Relaxed surfaces of SrCa2O3 (C2/m)

Miller indices refer to the conventional cell with roughly a = 6.0 Å, b = 10.5 Å, c = 6.0 Å, beta = 109.5°. A slab's termination, or an adsorbate's site, needn't be the most stable one. Unless it was free, the lattice is the bulk crystal's, which may come from another functional.

A (131) slab (20 Ca, 30 O and 10 Sr atoms), relaxed in r2SCAN:
60
Lattice="7.7829 0 0 3.1106 9.3369 0 0 0 25.3684" pbc="T T F"
Sr 1.951 1.926 7.675
Sr 8.173 5.083 7.674
O 2.813 4.32 7.836
O 5.792 5.883 7.788
Ca 3.521 6.621 7.837
O 4.286 8.876 7.785
Ca 6.562 0.378 7.859
O 4.313 1.127 7.863
O 7.311 2.685 7.855
Ca 5.05 3.48 7.863
O 8.948 7.453 7.873
Ca 6.636 8.179 7.856
O 6.564 0.427 10.178
Ca 4.278 1.167 10.219
O 1.955 2.002 10.23
Ca 7.417 2.73 10.196
O 5.057 3.432 10.167
Ca 2.691 4.278 10.214
O 8.21 5.023 10.214
Sr 5.842 5.832 10.238
O 3.426 6.581 10.237
Ca 8.947 7.374 10.228
O 6.692 8.21 10.217
Sr 4.279 8.961 10.235
O 2.679 4.315 12.619
O 8.941 7.324 12.616
Sr 6.609 0.392 12.686
O 4.189 1.128 12.708
Ca 1.945 1.945 12.684
O 7.484 2.763 12.661
Sr 5.064 3.499 12.682
Ca 8.191 5.05 12.655
Ca 3.5 6.614 12.684
Ca 6.592 8.178 12.713
O 4.322 8.912 12.75
O 5.842 5.904 12.752
O 1.935 1.889 15.138
Ca 7.395 2.723 15.15
Sr 2.721 4.266 15.134
Ca 5.837 5.853 15.141
O 3.574 6.646 15.131
Sr 8.941 7.395 15.131
O 6.616 0.458 15.201
Ca 4.256 1.161 15.172
O 5.109 3.463 15.191
O 8.091 5.017 15.151
O 6.574 8.205 15.154
Ca 4.309 8.949 15.155
Ca 6.623 0.41 17.505
O 4.362 1.206 17.514
O 7.36 2.763 17.506
Ca 5.111 3.512 17.51
Ca 8.148 5.048 17.512
O 5.835 5.775 17.496
Ca 3.479 6.606 17.531
O 4.188 8.908 17.532
O 2.715 4.352 17.583
O 8.992 7.344 17.581
Sr 1.939 1.965 17.693
Sr 6.61 8.144 17.695

A (10-1) slab (20 Ca, 30 O and 10 Sr atoms), relaxed in r2SCAN:
60
Lattice="6.9611 0 0 0 10.4432 0 0 0 25.3638" pbc="T T F"
Sr 6.954 1.764 7.675
Sr 6.954 8.679 7.675
O 5.137 0 7.821
O 1.77 3.536 7.781
Ca 3.495 5.222 7.831
Ca 6.936 5.222 7.846
O 1.77 6.907 7.781
O 1.823 0 7.861
Ca 3.494 1.728 7.86
O 5.193 3.53 7.87
O 5.193 6.913 7.87
Ca 3.494 8.715 7.86
Ca 1.714 0 10.199
Ca 5.241 0 10.2
O 3.516 1.69 10.165
O 6.928 1.691 10.229
Sr 1.733 3.472 10.233
Ca 5.228 3.495 10.226
O 6.885 5.222 10.194
Ca 5.228 6.948 10.226
Sr 1.733 6.971 10.233
O 3.516 8.754 10.165
O 6.928 8.752 10.229
O 3.556 5.222 10.252
O 1.653 0 12.648
O 5.259 3.528 12.614
O 5.259 6.915 12.614
O 5.309 0 12.715
Ca 0 1.713 12.682
Sr 3.481 1.733 12.682
Ca 0 5.222 12.682
Ca 3.481 5.222 12.682
Ca 0 8.731 12.682
Sr 3.481 8.71 12.682
O 1.703 3.528 12.75
O 1.703 6.915 12.75
O 0.034 1.691 15.135
Ca 1.734 3.495 15.138
Sr 5.229 3.472 15.131
O 3.406 5.222 15.112
Ca 1.734 6.948 15.138
Sr 5.229 6.971 15.131
O 0.034 8.752 15.135
Ca 1.721 0 15.164
Ca 5.248 0 15.165
O 3.446 1.69 15.199
O 0.077 5.222 15.17
O 3.446 8.754 15.199
O 1.825 0 17.543
O 5.139 0 17.503
Ca 3.468 1.728 17.503
O 1.769 3.53 17.494
Ca 0.025 5.222 17.518
Ca 3.467 5.222 17.533
O 1.769 6.913 17.494
Ca 3.468 8.715 17.503
O 5.192 3.536 17.583
O 5.192 6.907 17.583
Sr 0.008 1.764 17.689
Sr 0.008 8.679 17.689
